Relaxed structures from a DFT study of the Σ5 (210)[001] symmetric tilt grain boundary in rock-salt ZrN

They can include metastable forms and reference structures, such as a clean host or a free molecule. Learned potentials proposed many of the starting structures, and made any amorphous part.

One form of the boundary (ZrN), relaxed in r2SCAN:
{"group": "Cmce", "cell": {"a": 4.586, "b": 10.254, "c": 26.748}, "sites": [["N", "8f", 0, 0.0506, 0.5575], ["N", "8f", 0, 0.052, 0.1352], ["N", "8f", 0, 0.149, 0.0176], ["N", "8f", 0, 0.1532, 0.6716], ["N", "8f", 0, 0.1597, 0.29], ["N", "8f", 0, 0.2492, 0.4034], ["Zr", "8f", 0, 0.0421, 0.3624], ["Zr", "8f", 0, 0.0463, 0.9421], ["Zr", "8f", 0, 0.1518, 0.4805], ["Zr", "8f", 0, 0.1526, 0.8318], ["Zr", "8f", 0, 0.1632, 0.2094], ["Zr", "8f", 0, 0.246, 0.0951]]}

One form of the boundary (ZrN), relaxed in r2SCAN:
{"group": "Cmcm", "cell": {"a": 4.586, "b": 10.254, "c": 27.593}, "sites": [["N", "4c", 0, 0.0253, 0.25], ["N", "8f", 0, 0.0461, 0.6299], ["N", "8f", 0, 0.1498, 0.5178], ["N", "8f", 0, 0.2482, 0.0939], ["N", "8f", 0, 0.3481, 0.1986], ["N", "8f", 0, 0.3579, 0.6709], ["N", "8f", 0, 0.4517, 0.5548], ["Zr", "4c", 0, 0.4835, 0.75], ["Zr", "8f", 0, 0.0484, 0.0565], ["Zr", "8f", 0, 0.147, 0.1737], ["Zr", "8f", 0, 0.1569, 0.6969], ["Zr", "8f", 0, 0.2524, 0.5923], ["Zr", "8f", 0, 0.3498, 0.0178], ["Zr", "8f", 0, 0.4541, 0.1295]]}

One form of the boundary (ZrN), relaxed in r2SCAN:
{"group": "Cmce", "cell": {"a": 4.586, "b": 10.254, "c": 26.748}, "sites": [["N", "8f", 0, 0.0506, 0.0575], ["N", "8f", 0, 0.052, 0.6352], ["N", "8f", 0, 0.149, 0.5176], ["N", "8f", 0, 0.1532, 0.1716], ["N", "8f", 0, 0.1597, 0.79], ["N", "8f", 0, 0.2492, 0.9034], ["Zr", "8f", 0, 0.0421, 0.8624], ["Zr", "8f", 0, 0.0463, 0.4421], ["Zr", "8f", 0, 0.1518, 0.9805], ["Zr", "8f", 0, 0.1526, 0.3318], ["Zr", "8f", 0, 0.1632, 0.7094], ["Zr", "8f", 0, 0.246, 0.5951]]}

One form of the boundary (48 N and 48 Zr atoms), relaxed in r2SCAN:
96
Lattice="4.5859 0 0 0 10.2544 0 0 0 26.4094" pbc="T T T"
N 0 3.593 0.478
Zr 2.293 3.61 0.506
Zr 0 8.706 0.518
N 2.293 8.723 0.508
Zr 0 1.517 1.527
N 0 6.658 1.526
Zr 2.293 6.676 1.516
N 2.293 1.534 1.556
Zr 0 4.607 2.508
N 2.293 4.623 2.535
N 0 9.708 2.563
Zr 2.293 9.727 2.641
N 0 2.619 3.572
Zr 2.293 2.6 3.582
N 2.293 7.694 3.597
Zr 0 7.696 3.743
N 0 5.601 4.487
Zr 2.293 5.631 4.477
Zr 0 0.573 4.561
N 2.293 0.516 4.673
Zr 0 3.707 5.719
N 2.293 3.691 5.666
N 0 8.793 5.728
Zr 2.293 8.758 5.697
N 0 1.64 6.606
Zr 2.293 1.585 6.57
N 0 4.774 7.622
Zr 0 9.942 7.582
N 2.293 9.901 7.617
Zr 2.293 4.814 7.657
N 2.293 6.767 8.632
Zr 0 6.713 8.668
Zr 0 3.63 9.542
N 2.293 3.665 9.511
Zr 2.293 8.834 9.519
N 0 8.818 9.572
N 0 5.643 10.566
Zr 2.293 5.7 10.677
Zr 0 0.503 10.762
N 2.293 0.474 10.752
Zr 2.293 2.569 11.495
N 0 2.567 11.642
Zr 0 7.727 11.657
N 2.293 7.746 11.667
Zr 0 4.6 12.597
N 2.293 4.581 12.675
Zr 2.293 9.734 12.73
N 0 9.751 12.703
Zr 0 1.549 13.722
N 2.293 1.531 13.713
Zr 2.293 6.644 13.711
N 0 6.661 13.682
N 0 3.596 14.73
Zr 2.293 3.579 14.721
Zr 0 8.738 14.732
N 2.293 8.72 14.761
Zr 0 5.647 15.713
N 2.293 5.631 15.74
N 0 0.546 15.768
Zr 2.293 0.527 15.846
N 2.293 2.56 16.801
N 0 7.635 16.776
Zr 2.293 7.654 16.786
Zr 0 2.558 16.948
Zr 2.293 4.624 17.681
N 0 4.653 17.692
Zr 0 9.681 17.766
N 2.293 9.739 17.878
N 0 1.462 18.932
Zr 2.293 1.497 18.901
Zr 0 6.547 18.924
N 2.293 6.564 18.871
N 0 8.614 19.811
Zr 2.293 8.669 19.775
Zr 0 0.313 20.786
N 2.293 0.353 20.821
N 0 5.48 20.826
Zr 2.293 5.44 20.861
N 2.293 3.487 21.837
Zr 0 3.542 21.873
Zr 2.293 1.42 22.724
Zr 0 6.624 22.746
N 2.293 6.589 22.715
N 0 1.437 22.777
N 0 4.611 23.77
Zr 2.293 4.554 23.882
Zr 0 9.751 23.966
N 2.293 9.78 23.956
Zr 2.293 7.685 24.7
N 0 7.687 24.846
Zr 0 2.527 24.861
N 2.293 2.508 24.871
Zr 0 5.654 25.802
N 0 0.504 25.908
Zr 2.293 0.52 25.935
N 2.293 5.674 25.88

One form of the boundary (50 N and 50 Zr atoms), relaxed in r2SCAN:
100
Lattice="4.5859 0 0 0 10.2544 0 0 0 27.1434" pbc="T T T"
N 3.439 2.008 0.248
Zr 1.146 2.028 0.296
N 1.146 7.2 0.301
Zr 3.439 7.203 0.335
Zr 1.146 5.142 1.263
N 3.439 5.104 1.298
N 1.146 10.25 1.372
Zr 3.439 10.253 1.371
N 1.146 2.975 2.299
Zr 3.439 2.966 2.309
Zr 1.146 8.173 2.366
N 3.439 8.206 2.427
N 1.146 6.199 3.399
N 3.439 1.063 3.538
Zr 3.439 6.131 3.477
Zr 1.146 0.988 3.562
Zr 1.146 4.138 4.113
N 3.439 4.093 4.154
N 1.146 9.196 4.38
Zr 3.439 9.198 4.388
Zr 1.146 7.27 5.487
N 3.439 7.253 5.496
N 1.146 2.292 5.565
Zr 3.439 2.399 5.594
N 3.439 4.206 6.949
Zr 1.146 4.236 6.968
Zr 3.439 6.359 7.494
Zr 1.146 1.153 7.592
N 3.439 1.21 7.638
N 1.146 6.317 7.655
N 1.146 3.045 8.78
Zr 3.439 3.161 8.838
Zr 1.146 8.229 8.789
N 3.439 8.191 8.808
Zr 3.439 0.016 9.573
N 1.146 0.048 9.68
Zr 1.146 5.193 9.809
N 3.439 5.199 9.802
Zr 1.146 2.028 10.763
N 3.439 2.042 10.81
N 1.146 7.245 10.765
Zr 3.439 7.184 10.808
Zr 1.146 9.279 11.792
N 3.439 9.281 11.769
N 1.146 4.1 11.858
Zr 3.439 4.131 11.883
Zr 3.439 1.05 12.833
Zr 1.146 6.203 12.817
N 3.439 6.185 12.846
N 1.146 1.04 12.851
N 1.146 8.246 13.82
Zr 1.146 3.051 13.907
N 3.439 3.054 13.872
Zr 3.439 8.226 13.867
Zr 3.439 5.113 14.834
Zr 1.146 0.002 14.943
N 3.439 0.005 14.944
N 1.146 5.15 14.87
Zr 3.439 2.081 15.938
Zr 1.146 7.289 15.881
N 3.439 7.28 15.871
N 1.146 2.048 15.999
Zr 1.146 4.123 17.049
N 3.439 4.056 16.971
N 1.146 9.191 17.11
Zr 3.439 9.266 17.133
Zr 3.439 6.116 17.685
N 1.146 6.161 17.725
Zr 1.146 1.056 17.96
N 3.439 1.058 17.951
N 1.146 3.001 19.068
Zr 3.439 2.984 19.058
N 3.439 7.963 19.137
Zr 1.146 7.855 19.165
N 1.146 6.049 20.521
Zr 3.439 6.018 20.54
Zr 1.146 3.895 21.065
N 3.439 3.938 21.226
N 1.146 9.044 21.21
Zr 3.439 9.101 21.163
Zr 3.439 2.026 22.36
N 1.146 2.063 22.379
Zr 1.146 7.094 22.409
N 3.439 7.21 22.352
Zr 1.146 10.239 23.144
N 3.439 10.206 23.251
N 1.146 5.055 23.374
Zr 3.439 5.061 23.381
N 3.439 3.009 24.337
Zr 3.439 8.226 24.335
Zr 1.146 3.07 24.379
N 1.146 8.212 24.382
N 1.146 0.973 25.341
Zr 3.439 0.975 25.363
N 3.439 6.154 25.43
Zr 1.146 6.123 25.455
N 1.146 4.069 26.418
Zr 3.439 4.052 26.389
Zr 1.146 9.204 26.405
N 3.439 9.214 26.422

The boundary's supercell (72 N and 72 Zr atoms), relaxed in r2SCAN:
144
Lattice="6.8788 5.1272 0 -6.8788 5.1272 0 0 0 26.7479" pbc="T T T"
Zr -4.586 4.126 0.514
N -2.293 4.093 0.47
Zr 0 4.127 0.514
N 2.293 4.093 0.47
Zr 4.586 4.127 0.514
N 0 9.22 0.47
Zr -2.293 2.099 1.542
N 0 2.055 1.535
Zr 2.293 2.098 1.543
N -2.293 7.182 1.535
Zr 0 7.226 1.542
N 2.293 7.182 1.535
Zr -2.293 5.09 2.544
Zr 2.293 5.09 2.544
Zr 0 10.217 2.544
N -4.586 5.123 2.583
N 0 5.124 2.583
N 4.586 5.124 2.583
N -2.293 3.098 3.61
N 2.293 3.099 3.61
N 0 8.226 3.61
Zr 0 2.995 3.686
Zr -2.293 8.123 3.686
Zr 2.293 8.123 3.686
Zr -4.586 6.135 4.495
Zr 0 6.135 4.495
Zr 4.586 6.135 4.495
N 0 0.994 4.585
N -2.293 6.121 4.585
N 2.293 6.121 4.585
N -4.586 4.209 5.615
Zr -2.293 4.241 5.598
N 0 4.209 5.615
Zr 2.293 4.241 5.599
N 4.586 4.209 5.615
Zr 0 9.368 5.598
Zr -4.586 4.24 7.773
N -2.293 4.208 7.757
Zr 0 4.241 7.773
N 2.293 4.208 7.757
Zr 4.586 4.241 7.773
N 0 9.335 7.757
N -4.586 6.12 8.786
N 0 6.12 8.786
N 4.586 6.12 8.786
Zr 0 1.006 8.877
Zr -2.293 6.133 8.877
Zr 2.293 6.134 8.877
Zr -2.293 2.994 9.686
Zr 2.293 2.994 9.686
Zr -0.001 8.121 9.686
N 0 3.097 9.761
N -2.293 8.224 9.761
N 2.293 8.224 9.761
Zr -4.586 5.089 10.828
N -2.293 5.122 10.789
Zr 0 5.089 10.828
N 2.293 5.122 10.789
Zr 4.586 5.089 10.828
N 0 10.249 10.789
N -2.293 2.053 11.837
Zr 0 2.097 11.83
N 2.293 2.053 11.837
Zr -2.293 7.224 11.83
N 0 7.18 11.837
Zr 2.293 7.224 11.83
N -4.586 4.091 12.902
Zr -2.293 4.124 12.857
N 0 4.091 12.902
Zr 2.293 4.124 12.857
N 4.586 4.091 12.902
Zr 0 9.251 12.857
N 0 1.034 13.844
N -2.293 6.162 13.844
N 2.293 6.161 13.844
Zr -4.586 6.128 13.888
Zr 0 6.128 13.888
Zr 4.586 6.128 13.888
Zr 0 3.029 14.916
N -2.293 3.073 14.909
N 2.293 3.072 14.909
Zr -2.293 8.156 14.917
N 0 8.2 14.909
Zr 2.293 8.156 14.916
Zr 0 0.037 15.918
Zr -2.293 5.164 15.918
Zr 2.293 5.164 15.918
N -4.586 5.131 15.957
N 0 5.131 15.957
N 4.586 5.131 15.957
N 0 2.029 16.984
N -2.293 7.156 16.984
N 2.293 7.156 16.984
Zr -2.293 2.132 17.06
Zr 2.293 2.132 17.06
Zr 0 7.259 17.06
Zr -4.586 4.12 17.869
Zr 0 4.119 17.869
Zr 4.586 4.12 17.869
N -2.293 4.133 17.959
N 2.293 4.134 17.959
N 0 9.261 17.959
Zr 0 0.887 18.972
N -4.586 6.045 18.989
Zr -2.293 6.013 18.973
N 0 6.045 18.989
Zr 2.293 6.014 18.972
N 4.586 6.045 18.989
N 0 0.919 21.131
Zr -4.586 6.014 21.147
N -2.293 6.046 21.131
Zr 0 6.014 21.147
N 2.293 6.046 21.131
Zr 4.586 6.014 21.147
N -4.586 4.134 22.16
N 0 4.134 22.16
N 4.586 4.134 22.16
Zr -2.293 4.121 22.25
Zr 2.293 4.121 22.251
Zr 0 9.248 22.251
N -2.293 2.03 23.135
N 2.293 2.03 23.135
Zr 0.001 2.133 23.06
N 0 7.157 23.135
Zr -2.293 7.26 23.06
Zr 2.293 7.26 23.06
N 0 0.006 24.163
N -2.293 5.133 24.163
N 2.293 5.133 24.163
Zr -4.586 5.166 24.202
Zr 0 5.165 24.202
Zr 4.586 5.166 24.202
Zr -2.293 3.031 25.204
Zr 2.293 3.031 25.204
N 0 3.075 25.211
N -2.293 8.202 25.211
Zr 0 8.158 25.204
N 2.293 8.202 25.211
Zr 0 1.003 26.231
Zr -2.293 6.13 26.231
Zr 2.293 6.13 26.231
N -4.586 6.163 26.276
N 0 6.163 26.276
N 4.586 6.163 26.276

The cleaved cell (24 N and 24 Zr atoms, net moment 0.6 μB), relaxed in r2SCAN with forces of up to 0.16 eV/Å left:
48
Lattice="4.5859 0 0 -2.2929 5.1272 0 0 0 39.7479" pbc="T T F"
N 2.293 4.211 7.594
Zr 0 4.203 7.715
N 2.293 0.957 8.564
Zr 0 0.947 8.681
Zr 2.293 2.973 9.487
N 0 3.107 9.556
N 2.293 5.12 10.619
Zr 0 5.108 10.664
Zr 0 2.12 11.609
N 2.293 2.056 11.659
N 0 4.097 12.717
Zr 2.293 4.122 12.671
N 0 1.053 13.645
Zr 2.293 1.01 13.708
Zr 0 3.053 14.737
N 2.293 3.104 14.723
Zr 0 0.058 15.737
N 2.293 0.016 15.772
N 0 2.047 16.806
Zr 2.293 2.14 16.858
Zr 0 4.141 17.686
N 2.293 4.146 17.778
Zr 0 0.904 18.787
N 2.293 0.944 18.803
N 0 0.944 20.945
Zr 2.293 0.904 20.961
N 0 4.146 21.97
Zr 2.293 4.141 22.062
N 2.293 2.047 22.942
Zr 0 2.14 22.889
N 0 0.016 23.976
Zr 2.293 0.058 24.011
N 0 3.104 25.025
Zr 2.293 3.053 25.011
Zr 0 1.01 26.04
N 2.293 1.053 26.103
N 2.293 4.097 27.03
Zr 0 4.122 27.077
N 0 2.056 28.089
Zr 2.293 2.12 28.139
N 0 5.12 29.129
Zr 2.293 5.108 29.084
N 2.293 3.107 30.192
Zr 0 2.973 30.261
Zr 2.293 0.947 31.067
N 0 0.957 31.184
Zr 2.293 4.203 32.033
N 0 4.211 32.154
